Relaxed structures: Im-3m Na(110) on P63/mcm Ta5N6(10-10)

9 cells of Na(110) on 2 of Ta5N6(10-10), with [1-12] along [1-210]; the film is strained by +1.0% and −4.3% in the plane and +1.1% along its normal. The learned potential PET-MAD placed the film on the substrate, for up to three pairs of terminations. DFT then relaxed up to 6 Å on each side of the interface, with the rest of the substrate held and the rest of the film rigid, and the same atoms of each slab alone.

The interface (N72Na36Ta60), relaxed in r2SCAN+rVV10:
168
Lattice="10.3499 0 0 0 10.404 0 0 0 38.4" pbc="T T F"
N 0.916 3.616 7.497
N 6.091 3.616 7.497
N 4.46 6.543 7.501
N 9.635 6.543 7.501
Ta 0.77 7.78 7.604
Ta 5.945 7.78 7.604
Ta 0.068 4.936 8.533
Ta 5.243 4.936 8.533
Ta 1.974 2.66 8.838
Ta 7.148 2.66 8.838
N 1.752 9.134 8.829
N 6.927 9.134 8.829
N 3.521 1.212 8.866
N 8.696 1.212 8.866
N 1.685 6.419 8.858
N 6.86 6.419 8.858
Ta 3.436 7.754 8.897
Ta 8.611 7.754 8.897
N 3.523 3.985 9.002
N 8.698 3.985 9.002
Ta 5.083 10.299 8.987
Ta 10.258 10.299 8.987
N 0.9 1.29 10.222
N 6.075 1.29 10.222
N 0.954 3.916 10.254
N 6.129 3.916 10.254
Ta 2.525 10.389 10.301
Ta 7.7 10.389 10.301
Ta 4.375 2.572 10.425
Ta 9.55 2.572 10.425
Ta 2.63 5.287 10.382
Ta 7.805 5.287 10.382
N 4.285 6.474 10.377
N 9.46 6.474 10.377
N 4.3 9.145 10.379
N 9.475 9.145 10.379
Ta 0.823 7.768 10.461
Ta 5.998 7.768 10.461
N 3.407 1.244 11.868
N 8.582 1.244 11.868
Ta 1.705 2.599 11.858
Ta 6.88 2.599 11.858
N 3.424 3.941 11.866
N 8.599 3.941 11.866
N 1.722 6.466 11.899
N 6.897 6.466 11.899
Ta 3.478 7.809 11.894
Ta 8.653 7.809 11.894
N 1.746 9.142 11.882
N 6.921 9.142 11.882
Ta 4.337 2.601 13.32
Ta 9.512 2.601 13.32
Ta 0.838 7.803 13.32
Ta 6.013 7.803 13.32
Ta 2.587 0 13.362
Ta 7.762 0 13.362
N 0.881 1.263 13.395
N 6.056 1.263 13.395
N 0.881 3.939 13.395
N 6.056 3.939 13.395
Ta 2.587 5.202 13.362
Ta 7.762 5.202 13.362
N 4.294 6.465 13.395
N 9.469 6.465 13.395
N 4.294 9.141 13.395
N 9.469 9.141 13.395
N 3.469 1.263 14.824
N 8.643 1.263 14.824
N 3.469 3.939 14.824
N 8.643 3.939 14.824
N 1.706 6.465 14.824
N 6.881 6.465 14.824
N 1.706 9.141 14.824
N 6.881 9.141 14.824
Ta 0 0 14.856
Ta 5.175 0 14.856
Ta 1.75 2.601 14.899
Ta 6.925 2.601 14.899
Ta 0 5.202 14.856
Ta 5.175 5.202 14.856
Ta 3.425 7.803 14.899
Ta 8.6 7.803 14.899
N 0.829 1.254 16.332
N 6.007 1.253 16.331
Ta 4.275 2.608 16.331
Ta 9.449 2.609 16.335
N 0.825 3.95 16.336
N 6.001 3.951 16.334
N 4.361 6.454 16.346
N 9.532 6.453 16.345
Ta 0.902 7.799 16.349
Ta 6.08 7.799 16.353
N 4.361 9.149 16.355
N 9.532 9.15 16.354
Ta 1.755 2.591 17.778
Ta 6.934 2.591 17.778
N 3.478 3.928 17.838
Ta 3.416 7.798 17.797
Ta 8.589 7.792 17.8
Ta 5.144 0.064 17.895
Ta 10.312 0.063 17.892
N 3.477 1.262 17.861
N 8.65 1.262 17.872
N 8.654 3.932 17.855
Ta 0.004 5.207 17.923
Ta 5.183 5.208 17.929
N 1.73 6.478 17.866
N 6.906 6.474 17.869
N 1.666 9.106 17.904
N 6.841 9.104 17.922
N 0.886 1.246 19.342
N 6.068 1.242 19.33
Ta 4.314 2.598 19.333
Ta 9.487 2.597 19.346
N 0.862 3.941 19.325
N 6.04 3.937 19.324
Ta 2.618 5.201 19.297
Ta 7.788 5.203 19.327
N 4.262 9.19 19.255
N 9.44 9.187 19.256
N 4.257 6.445 19.425
N 9.435 6.436 19.427
Ta 0.737 7.729 19.352
Ta 5.915 7.71 19.356
Ta 2.493 10.195 19.56
Ta 7.681 10.182 19.576
Ta 1.835 2.608 20.645
Ta 6.989 2.6 20.646
N 1.65 8.985 20.714
N 3.308 1.313 20.751
N 8.47 1.291 20.809
N 6.825 9.007 20.771
Na 5.256 5.235 21.452
Na 0.254 5.336 21.502
Na 4.877 10.106 21.454
Na 10.336 10.322 21.52
Na 3.056 7.43 21.598
Na 8.152 7.311 21.663
Na 9.375 2.759 22.642
Na 4.257 2.382 22.707
Na 7.506 10.337 22.745
Na 6.409 3.916 24.561
Na 1.822 2.665 24.725
Na 2.424 9.609 24.673
Na 2.642 5.976 24.793
Na 5.874 7.504 24.757
Na 9.469 8.442 25.017
Na 9.459 5.176 25.118
Na 5.626 0.527 25.315
Na 9.13 1.334 25.462
Na 0.655 0.394 27.916
Na 4.105 1.55 27.916
Na 7.555 2.706 27.916
Na 0.655 3.862 27.916
Na 4.105 5.018 27.916
Na 7.555 6.174 27.916
Na 0.655 7.33 27.916
Na 4.105 8.486 27.916
Na 7.555 9.642 27.916
Na 5.83 0.39 30.902
Na 9.28 1.546 30.902
Na 2.38 2.702 30.902
Na 5.83 3.858 30.902
Na 9.28 5.014 30.902
Na 2.38 6.17 30.902
Na 5.83 7.326 30.902
Na 9.28 8.482 30.902
Na 2.38 9.638 30.902

The strained slab of Im-3m Na(110) alone (Na36), relaxed in r2SCAN+rVV10:
36
Lattice="10.3499 0 0 0 10.404 0 0 0 22.4" pbc="T T F"
Na 0.705 0.373 6.763
Na 4.159 1.546 6.777
Na 7.611 2.709 6.767
Na 0.717 3.846 6.782
Na 4.161 5.014 6.795
Na 7.606 6.176 6.78
Na 0.692 7.314 6.781
Na 4.14 8.481 6.769
Na 7.595 9.642 6.773
Na 5.891 0.391 9.699
Na 9.344 1.552 9.687
Na 2.444 2.721 9.702
Na 5.889 3.842 9.703
Na 9.323 5.015 9.702
Na 2.413 6.183 9.704
Na 5.867 7.317 9.696
Na 9.315 8.483 9.695
Na 2.427 9.65 9.697
Na 0.705 0.394 12.65
Na 4.155 1.55 12.65
Na 7.604 2.706 12.65
Na 0.705 3.862 12.65
Na 4.155 5.018 12.65
Na 7.604 6.174 12.65
Na 0.705 7.33 12.65
Na 4.155 8.486 12.65
Na 7.604 9.642 12.65
Na 5.88 0.39 15.637
Na 9.33 1.546 15.637
Na 2.43 2.702 15.637
Na 5.88 3.858 15.637
Na 9.33 5.014 15.637
Na 2.43 6.17 15.637
Na 5.88 7.326 15.637
Na 9.33 8.482 15.637
Na 2.43 9.638 15.637

The interface (N72Na36Ta60), relaxed in r2SCAN+rVV10:
168
Lattice="10.3499 0 0 0 10.404 0 0 0 38.4" pbc="T T F"
N 0.755 1.296 7.635
N 5.93 1.296 7.635
N 0.753 3.904 7.64
N 5.928 3.904 7.64
N 4.422 6.496 7.642
N 9.597 6.496 7.642
N 4.42 9.104 7.644
N 9.595 9.104 7.644
Ta 4.464 2.599 7.682
Ta 9.639 2.599 7.682
Ta 0.707 7.8 7.688
Ta 5.882 7.8 7.688
Ta 0.002 0.002 8.87
Ta 5.177 0.002 8.87
Ta 5.173 5.198 8.873
Ta 10.348 5.198 8.873
N 3.481 1.267 9.025
N 8.656 1.267 9.025
Ta 1.764 2.6 9.002
Ta 6.939 2.6 9.002
N 3.478 3.93 9.027
N 8.653 3.93 9.027
N 1.696 6.47 9.027
N 6.871 6.47 9.027
Ta 3.412 7.803 9.005
Ta 8.587 7.803 9.005
N 1.696 9.133 9.03
N 6.871 9.133 9.03
Ta 2.588 0.004 10.541
Ta 7.763 0.004 10.541
N 0.917 1.269 10.52
N 6.092 1.269 10.52
N 0.918 3.928 10.518
N 6.093 3.928 10.518
Ta 2.589 5.204 10.539
Ta 7.764 5.204 10.539
N 4.258 6.473 10.52
N 9.433 6.473 10.52
N 4.255 9.13 10.518
N 9.43 9.13 10.518
Ta 4.379 2.598 10.607
Ta 9.554 2.598 10.607
Ta 0.797 7.801 10.609
Ta 5.972 7.801 10.609
N 3.441 1.254 12.036
N 8.616 1.254 12.036
Ta 1.708 2.6 12.039
Ta 6.883 2.6 12.039
N 3.442 3.945 12.033
N 8.617 3.945 12.033
N 1.736 6.459 12.034
N 6.911 6.459 12.034
Ta 3.468 7.803 12.041
Ta 8.643 7.803 12.041
N 1.734 9.145 12.033
N 6.909 9.145 12.033
Ta 2.587 0 13.53
Ta 7.762 0 13.53
Ta 4.337 2.601 13.487
Ta 9.512 2.601 13.487
Ta 2.587 5.202 13.53
Ta 7.762 5.202 13.53
Ta 0.838 7.803 13.487
Ta 6.013 7.803 13.487
N 0.881 1.263 13.562
N 6.056 1.263 13.562
N 0.881 3.939 13.562
N 6.056 3.939 13.562
N 4.294 6.465 13.562
N 9.469 6.465 13.562
N 4.294 9.141 13.562
N 9.469 9.141 13.562
N 3.475 1.253 14.985
N 8.649 1.253 14.986
N 3.474 3.949 14.986
N 8.648 3.948 14.987
N 1.7 6.454 14.985
N 6.875 6.455 14.99
N 1.7 9.151 14.986
N 6.875 9.15 14.99
Ta 10.348 -0.001 15.068
Ta 1.753 2.601 15.063
Ta 6.929 2.601 15.063
Ta 5.175 5.204 15.069
Ta 10.348 5.203 15.068
Ta 3.422 7.803 15.065
Ta 8.594 7.803 15.066
Ta 5.176 10.402 15.069
N 0.839 1.266 16.515
N 6.016 1.262 16.516
Ta 4.281 2.601 16.493
Ta 9.454 2.601 16.498
N 0.839 3.937 16.514
N 6.017 3.939 16.516
N 4.339 6.466 16.52
N 9.508 6.464 16.517
Ta 0.893 7.803 16.491
Ta 6.069 7.802 16.506
N 4.34 9.14 16.519
N 9.508 9.141 16.517
N 3.463 1.263 17.998
N 8.641 1.264 18.012
Ta 1.792 2.6 18.012
Ta 6.968 2.602 18.01
N 3.462 3.938 18.002
N 8.639 3.939 18.014
N 1.706 6.467 17.998
N 6.877 6.471 18.032
Ta 3.382 7.803 18.011
Ta 8.56 7.803 18.01
N 1.708 9.141 17.998
N 6.878 9.134 18.031
Ta 5.175 0.008 18.074
Ta 10.348 0.003 18.068
Ta 5.175 5.19 18.073
Ta 10.348 5.195 18.07
Ta 2.582 0.006 19.396
Ta 7.761 0.007 19.414
Ta 4.521 2.597 19.418
Ta 9.7 2.602 19.429
Ta 2.577 5.198 19.395
Ta 7.759 5.198 19.418
Ta 0.671 7.804 19.413
Ta 5.815 7.803 19.46
N 0.924 1.226 19.574
N 6.103 1.23 19.573
N 0.927 3.973 19.578
N 6.103 3.971 19.575
N 4.252 6.428 19.561
N 9.44 6.427 19.556
N 4.252 9.178 19.568
N 9.438 9.179 19.559
Na 7.244 2.624 21.45
Na 8.594 7.806 21.377
Na 10.33 0.029 21.536
Na 5.1 0.126 21.529
Na 2.083 2.588 21.481
Na 5.051 5.044 21.513
Na 10.345 5.16 21.535
Na 3.05 7.829 21.486
Na 6.17 7.719 22.798
Na 4.532 2.525 24.407
Na 7.864 4.849 24.419
Na 1.105 7.206 24.366
Na 8.037 1.206 24.513
Na 1.25 0.234 24.73
Na 0.986 3.712 24.804
Na 4.316 5.917 24.925
Na 4.516 9.496 24.982
Na 8.31 8.293 25.061
Na 6.287 0.203 27.652
Na 2.837 1.359 27.652
Na 9.737 2.515 27.652
Na 6.287 3.671 27.652
Na 2.837 4.827 27.652
Na 9.737 5.983 27.652
Na 6.287 7.139 27.652
Na 2.837 8.295 27.652
Na 9.737 9.451 27.652
Na 1.112 0.207 30.639
Na 8.012 1.363 30.639
Na 4.562 2.519 30.639
Na 1.112 3.675 30.639
Na 8.012 4.831 30.639
Na 4.562 5.987 30.639
Na 1.112 7.143 30.639
Na 8.012 8.299 30.639
Na 4.562 9.455 30.639

The interface (N72Na36Ta60), relaxed in r2SCAN+rVV10:
168
Lattice="10.3499 0 0 0 10.404 0 0 0 35.84" pbc="T T F"
N 3.532 1.222 6.56
N 8.707 1.222 6.56
N 3.536 3.979 6.559
N 8.711 3.979 6.559
N 1.65 6.424 6.564
N 6.825 6.424 6.564
N 1.645 9.18 6.562
N 6.82 9.18 6.562
Ta 0.002 0.001 6.731
Ta 5.177 0.001 6.731
Ta 2.013 2.604 6.66
Ta 7.188 2.604 6.66
Ta 0.005 5.198 6.723
Ta 5.181 5.198 6.723
Ta 3.166 7.8 6.663
Ta 8.34 7.8 6.663
N 0.881 1.255 8.027
N 6.056 1.255 8.027
N 0.877 3.95 8.036
N 6.052 3.95 8.036
Ta 2.592 5.195 8.042
Ta 7.767 5.195 8.042
N 4.299 6.455 8.027
N 9.474 6.455 8.027
N 4.298 9.146 8.032
N 9.473 9.146 8.032
Ta 2.593 10.402 8.044
Ta 7.768 10.402 8.044
Ta 4.394 2.602 8.062
Ta 9.569 2.602 8.062
Ta 0.782 7.803 8.062
Ta 5.957 7.803 8.062
N 3.427 1.274 9.571
N 8.602 1.274 9.571
Ta 1.699 2.6 9.575
Ta 6.874 2.6 9.575
N 3.428 3.926 9.572
N 8.603 3.926 9.572
N 1.753 6.478 9.571
N 6.928 6.478 9.571
Ta 3.479 7.8 9.58
Ta 8.654 7.8 9.58
N 1.751 9.126 9.571
N 6.926 9.126 9.571
Ta 2.588 0.001 11.037
Ta 7.763 0.001 11.037
Ta 4.342 2.6 11.004
Ta 9.517 2.6 11.004
Ta 2.583 5.202 11.039
Ta 7.758 5.202 11.039
Ta 0.834 7.804 11.005
Ta 6.009 7.804 11.005
N 0.884 1.262 11.076
N 6.059 1.262 11.076
N 0.882 3.938 11.076
N 6.057 3.938 11.076
N 4.293 6.462 11.081
N 9.468 6.462 11.081
N 4.293 9.142 11.078
N 9.468 9.142 11.078
Ta 0 0 12.542
Ta 5.175 0 12.542
N 3.469 1.263 12.51
N 8.643 1.263 12.51
N 3.469 3.939 12.51
N 8.643 3.939 12.51
Ta 0 5.202 12.542
Ta 5.175 5.202 12.542
N 1.706 6.465 12.51
N 6.881 6.465 12.51
N 1.706 9.141 12.51
N 6.881 9.141 12.51
Ta 1.75 2.601 12.585
Ta 6.925 2.601 12.585
Ta 3.425 7.803 12.585
Ta 8.6 7.803 12.585
N 0.824 1.253 14.028
N 5.999 1.254 14.034
Ta 4.277 2.601 14.038
Ta 9.449 2.601 14.034
N 0.824 3.948 14.029
N 5.997 3.95 14.036
N 4.354 6.454 14.036
N 9.526 6.455 14.029
Ta 0.901 7.802 14.034
Ta 6.073 7.803 14.038
N 4.352 9.15 14.033
N 9.527 9.151 14.028
Ta 1.768 2.601 15.46
Ta 6.936 2.596 15.471
Ta 3.414 7.808 15.471
Ta 8.582 7.803 15.46
Ta 0 0 15.566
Ta 5.175 0 15.567
N 3.501 1.278 15.578
N 8.669 1.28 15.568
N 3.498 3.921 15.576
N 8.672 3.923 15.569
Ta 0 5.202 15.567
Ta 5.175 5.202 15.584
N 1.678 6.48 15.569
N 6.852 6.482 15.576
N 1.682 9.124 15.568
N 6.85 9.126 15.578
N 0.889 1.248 16.985
N 6.065 1.233 17.017
N 0.895 3.958 16.98
N 6.071 3.953 17.002
N 9.455 6.445 16.98
N 4.28 6.451 17.001
N 4.286 9.17 17.017
N 9.461 9.156 16.985
Ta 7.79 0.009 17.143
Ta 4.383 2.608 17.099
Ta 9.561 2.601 17.08
Ta 0.789 7.803 17.08
Ta 5.967 7.796 17.099
Ta 2.56 10.395 17.142
Ta 2.588 5.208 17.151
Ta 7.761 5.195 17.151
Ta 1.829 2.598 18.359
Ta 7.021 2.614 18.386
Ta 3.329 7.79 18.386
Ta 8.522 7.806 18.36
N 3.33 1.285 18.482
N 8.527 1.284 18.474
N 3.32 3.928 18.479
N 8.537 3.912 18.471
N 1.813 6.492 18.47
N 7.03 6.476 18.479
N 1.824 9.12 18.474
N 7.02 9.119 18.482
Na 5.175 0.001 19.219
Na 9.602 2.513 20.315
Na 0.75 7.892 20.315
Na 2.159 0.199 20.423
Na 4.524 3.102 20.393
Na 2.038 5.102 20.406
Na 8.3 5.299 20.408
Na 5.826 7.311 20.394
Na 8.189 10.206 20.425
Na 6.725 1.413 23.069
Na 3.605 9.013 23.074
Na 10.341 0.011 23.388
Na 3.219 2.143 23.438
Na 0.015 3.538 23.404
Na 6.828 4.761 23.44
Na 3.482 5.67 23.439
Na 10.294 6.895 23.396
Na 7.095 8.289 23.446
Na 5.157 0.016 26.295
Na 1.707 1.171 26.295
Na 8.607 2.328 26.295
Na 5.157 3.483 26.295
Na 1.707 4.639 26.295
Na 8.607 5.796 26.295
Na 5.157 6.952 26.295
Na 1.707 8.107 26.295
Na 8.607 9.264 26.295
Na 10.332 0.019 29.282
Na 6.882 1.175 29.282
Na 3.432 2.332 29.282
Na 10.332 3.487 29.282
Na 6.882 4.644 29.282
Na 3.432 5.8 29.282
Na 10.332 6.955 29.282
Na 6.882 8.111 29.282
Na 3.432 9.268 29.282
